Relaxed structures from a DFT study of interstitial F in amorphous In-Ga-Zn oxide (In:Ga:Zn = 1:4:1)

They can include metastable forms and reference structures, such as a clean host or a free molecule. Learned potentials proposed many of the starting structures, and made any amorphous part.

A periodic cell (FGa48In12O102Zn12, charge -1), relaxed in r2SCAN:
175
Lattice="12.8 0 0 0 12.8 0 0 0 12.8" pbc="T T T"
O 8.476 0.04 0.008
O 7.41 4.603 0.201
O 5.373 0.109 0.264
Zn 11.963 5.664 0.262
O 11.109 10.781 0.309
O 0.031 3.886 0.35
O 4.864 3.894 0.422
O 2.713 5.957 0.37
O 8.399 9.966 0.448
O 11.708 1.282 0.591
Ga 5.315 1.994 0.57
O 9.522 3.001 0.622
In 6.924 11.471 0.639
Ga 1.339 10.802 0.764
Zn 1.692 7.587 0.928
Ga 2.645 0.784 1.155
O 10.306 5.574 1.173
Zn 8.702 1.389 1.299
O 10.8 8.397 1.294
Zn 1.458 4.641 1.355
O 7.924 6.88 1.482
Ga 4.253 8.836 1.482
Ga 9.838 10.014 1.632
O 2.794 11.785 1.566
O 6.788 2.191 1.728
In 4.244 5.398 1.776
O 0.355 6.398 1.781
O 5.642 10.054 1.815
O 5.091 7.258 1.889
O 4.058 1.624 2.044
Ga 7.074 4.086 1.972
O 1.446 1.821 2.103
Ga 10.08 4.005 2.063
Ga 9.636 7.151 2.053
O 2.523 8.903 2.145
Ga 12.43 1.782 2.213
O 0.498 11.163 2.449
Zn 6.83 8.054 2.48
O 7.136 12.129 2.64
O 2.65 4.407 2.896
O 10.091 11.345 2.934
O 11.542 3.261 2.958
O 8.829 8.868 2.953
O 9.35 1.227 3.126
O 8.546 4.138 3.089
O 5.698 4.609 3.099
In 5.689 0.955 3.264
Ga 2.139 11.574 3.31
Ga 12.396 6.958 3.363
Ga 11.814 11.486 3.529
O 12.082 0.618 3.646
Ga 6.083 10.667 3.61
O 10.557 6.595 3.659
O 0.116 8.651 3.806
In 2.669 2.403 3.882
Ga 8.491 12.498 3.957
Ga 2.008 8.696 4.125
O 6.162 8.858 4.124
O 4.968 12.018 4.213
O 3.186 7.293 4.385
O 2.858 10.316 4.395
O 2.199 0.23 4.495
Ga 10.629 1.331 4.487
Zn 8.303 2.886 4.542
Zn 12.377 4.122 4.484
Zn 2.323 5.567 4.529
O 4.672 2.379 4.648
O 0.401 5.859 4.641
O 7.27 1.175 4.659
Ga 8.856 9.425 4.696
O 7.7 10.925 4.845
Ga 5.253 4.275 4.896
O 1.027 2.957 5.071
O 12.666 11.212 5.138
O 10.556 9.852 5.241
O 10.133 2.777 5.447
Ga 9.954 6.692 5.422
In 4.983 7.778 5.381
O 9.731 0.005 5.496
O 5.981 5.96 5.615
Ga 12.283 9.214 5.641
O 3.567 4.601 5.742
O 8.514 7.824 5.673
O 6.814 3.567 5.813
Ga 0.894 12.608 5.807
In 3.77 11.547 5.91
O 1.248 8.735 6.034
O 9.176 5.173 6.14
O 11.467 7.413 6.193
In 6.029 1.592 6.335
O 5.332 10.209 6.432
O 11.998 4.432 6.545
Ga 7.361 5.206 6.565
O 0.009 1.002 6.835
Ga 0.361 2.826 6.838
Zn 10.396 11.04 6.813
Ga 12.66 6.181 6.885
Ga 7.008 11.028 6.858
O 4.375 0.451 6.984
O 1.932 11.6 6.972
O 7.312 0.018 7.149
Ga 10.156 3.712 7.084
Ga 9.04 0.665 7.182
O 1.692 6.258 7.239
O 3.969 8.083 7.168
O 8.596 10.084 7.209
Ga 2.186 8.067 7.441
Ga 2.957 4.877 7.467
Ga 8.137 8.338 7.474
O 12 9.966 7.616
O 8.759 2.409 7.808
O 1.753 3.463 7.919
O 6.45 7.833 7.912
O 10.27 12.498 8.113
Ga 5.168 9.195 8.163
Ga 0.874 10.711 8.227
O 11.62 2.64 8.304
O 5.827 2.262 8.391
O 7.349 5.313 8.404
O 10.155 4.807 8.647
O 9.326 7.527 8.582
O 6.361 10.586 8.639
Ga 4.443 1.006 8.712
O 12.36 6.976 8.654
O 1.971 9.347 8.761
O 3.977 5.334 8.878
In 11.884 0.651 9.011
Zn 5.681 6.22 8.957
In 11.106 8.602 9.006
Ga 7.47 2.312 9.255
Ga 8.85 5.892 9.354
O 0.537 12.061 9.409
O 2.946 1.645 9.578
Ga 11.425 3.953 9.597
Ga 1.507 3.147 9.749
O 4.521 8.733 9.847
O 7.8 0.61 9.928
Ga 6.723 11.773 9.946
O 0.279 4.629 9.968
O 5.041 12.671 10.017
Ga 0.409 6.471 10.2
F 12.685 9.37 10.307
O 2.092 7.106 10.487
O 8.404 11.054 10.537
O 0.345 1.913 10.617
O 7.723 3.456 10.667
In 2.548 9.153 10.822
O 10.2 8.863 10.891
Zn 1.626 12.687 10.872
O 10.867 0.216 10.967
O 5.58 5.743 11.014
O 2.638 3.827 11.079
In 3.487 5.743 11.121
Ga 9.072 12.704 11.084
Ga 3.658 2.336 11.154
O 10.721 3.382 11.17
O 9.002 5.788 11.172
Ga 5.542 8.984 11.344
O 2.884 11.162 11.338
O 5.451 2.345 11.417
O 7.211 8.235 11.354
Ga 8.602 9.486 11.465
O 5.915 10.818 11.578
Ga 6.148 4.104 11.68
O 12.246 6.899 11.68
Ga 4.417 12.088 11.69
Ga 9.057 4.029 11.921
Ga 12.133 2.578 12.086
O 2.975 0.953 12.167
In 11.786 8.884 12.27
Zn 7.677 6.626 12.403
O 4.077 8.679 12.426
O 0.682 12.201 12.544
Ga 11.671 12.394 12.534
O 1.102 9.202 12.666

A periodic cell (FGa48In12O102Zn12, charge -1), relaxed in HSE06:
175
Lattice="12.8 0 0 0 12.8 0 0 0 12.8" pbc="T T T"
O 8.453 0.049 0
O 7.417 4.599 0.198
O 5.36 0.098 0.259
O 0.036 3.892 0.345
Zn 11.958 5.671 0.274
O 11.117 10.787 0.313
O 2.733 5.956 0.369
O 4.898 3.896 0.456
O 8.405 9.995 0.452
O 11.731 1.284 0.574
Ga 5.307 1.983 0.574
O 9.522 3.001 0.608
In 6.917 11.478 0.647
Ga 1.312 10.794 0.791
Zn 1.7 7.592 0.925
Ga 2.642 0.776 1.149
O 10.309 5.581 1.194
Zn 8.681 1.399 1.294
Zn 1.465 4.66 1.345
O 10.791 8.408 1.292
O 7.933 6.898 1.479
Ga 4.26 8.835 1.481
Ga 9.839 10.021 1.637
O 2.77 11.784 1.571
O 6.773 2.18 1.732
In 4.249 5.397 1.777
O 0.359 6.411 1.776
O 5.652 10.045 1.822
O 5.082 7.255 1.892
O 4.055 1.607 2.038
Ga 7.051 4.072 1.961
O 1.446 1.808 2.108
Ga 10.067 4.003 2.052
Ga 9.637 7.162 2.062
O 2.536 8.899 2.149
Ga 12.43 1.785 2.204
Zn 6.824 8.057 2.483
O 0.494 11.155 2.475
O 7.116 12.133 2.643
O 11.53 3.256 2.944
O 2.66 4.401 2.887
O 10.096 11.333 2.947
O 8.828 8.87 2.959
O 9.327 1.216 3.121
O 8.53 4.117 3.067
O 5.696 4.614 3.105
In 5.673 0.948 3.271
Ga 2.136 11.582 3.319
Ga 12.401 6.952 3.363
Ga 11.811 11.497 3.544
O 12.062 0.625 3.63
Ga 6.078 10.662 3.618
O 10.561 6.614 3.664
O 0.126 8.638 3.819
In 2.662 2.402 3.874
Ga 8.47 12.5 3.96
Ga 2.013 8.704 4.127
O 6.136 8.855 4.135
O 4.959 12.013 4.211
O 3.177 7.297 4.397
O 2.848 10.327 4.401
O 2.187 0.233 4.499
Ga 10.608 1.332 4.465
Zn 8.295 2.887 4.538
Zn 12.376 4.107 4.48
Zn 2.32 5.564 4.517
O 4.656 2.381 4.641
O 0.4 5.836 4.609
O 7.249 1.178 4.655
Ga 8.864 9.429 4.698
O 7.697 10.92 4.834
Ga 5.247 4.271 4.896
O 1.033 2.952 5.069
O 12.644 11.231 5.161
O 10.563 9.835 5.251
O 10.134 2.776 5.439
Ga 9.961 6.694 5.423
In 4.976 7.753 5.372
O 9.717 0.016 5.484
O 5.982 5.954 5.618
Ga 12.285 9.2 5.644
O 3.568 4.614 5.745
O 8.528 7.827 5.678
O 6.805 3.564 5.812
Ga 0.902 12.602 5.824
In 3.774 11.547 5.912
O 1.251 8.756 6.039
O 9.18 5.173 6.135
O 11.483 7.394 6.193
In 6.028 1.59 6.331
O 5.334 10.242 6.452
O 12.011 4.426 6.555
Ga 7.366 5.199 6.556
Ga 0.377 2.826 6.835
Zn 10.409 11.03 6.817
O 0.049 1.008 6.858
Ga 12.649 6.173 6.929
Ga 7.011 11.037 6.864
O 4.382 0.453 6.978
O 1.941 11.585 6.976
O 7.32 0.024 7.135
Ga 10.162 3.705 7.079
Ga 9.046 0.665 7.173
O 1.682 6.273 7.241
O 3.977 8.108 7.15
O 8.592 10.084 7.192
Ga 2.196 8.078 7.428
Ga 2.948 4.891 7.462
Ga 8.142 8.341 7.471
O 11.996 9.949 7.634
O 8.766 2.404 7.804
O 1.75 3.479 7.922
O 6.459 7.838 7.916
O 10.29 12.511 8.09
Ga 5.184 9.199 8.158
Ga 0.874 10.7 8.229
O 11.617 2.633 8.302
O 5.839 2.252 8.382
O 7.36 5.325 8.391
O 10.163 4.801 8.639
O 9.333 7.537 8.583
O 6.381 10.585 8.644
Ga 4.451 1.005 8.705
O 12.346 6.973 8.68
O 1.958 9.329 8.77
O 3.962 5.358 8.867
In 11.889 0.653 9.005
Zn 5.686 6.204 8.956
In 11.107 8.602 9.029
Ga 7.478 2.299 9.247
Ga 8.864 5.894 9.336
O 0.533 12.063 9.395
O 2.96 1.656 9.562
Ga 11.428 3.943 9.591
Ga 1.505 3.156 9.748
O 4.532 8.751 9.843
O 7.813 0.603 9.921
Ga 6.736 11.772 9.945
O 0.274 4.636 9.966
O 5.058 12.679 10.01
Ga 0.406 6.474 10.22
F 12.669 9.387 10.32
O 2.088 7.107 10.52
O 8.413 11.055 10.543
O 0.338 1.93 10.607
O 7.708 3.433 10.669
In 2.569 9.15 10.819
O 10.198 8.865 10.904
Zn 1.625 12.648 10.873
O 10.865 0.207 10.964
O 5.557 5.716 11.007
Ga 3.645 2.322 11.147
O 2.644 3.824 11.071
In 3.48 5.735 11.114
Ga 9.072 12.703 11.09
O 10.722 3.385 11.164
O 8.993 5.768 11.152
Ga 5.552 8.995 11.34
O 2.908 11.158 11.298
O 5.427 2.351 11.441
O 7.216 8.246 11.375
Ga 8.604 9.496 11.478
O 5.929 10.825 11.575
Ga 6.144 4.099 11.693
O 12.242 6.91 11.691
Ga 4.429 12.084 11.672
Ga 9.048 4.013 11.902
Ga 12.137 2.591 12.081
O 2.962 0.951 12.164
In 11.782 8.888 12.28
Zn 7.707 6.624 12.405
O 4.09 8.697 12.424
O 0.682 12.181 12.545
Ga 11.677 12.394 12.524
O 1.098 9.21 12.674
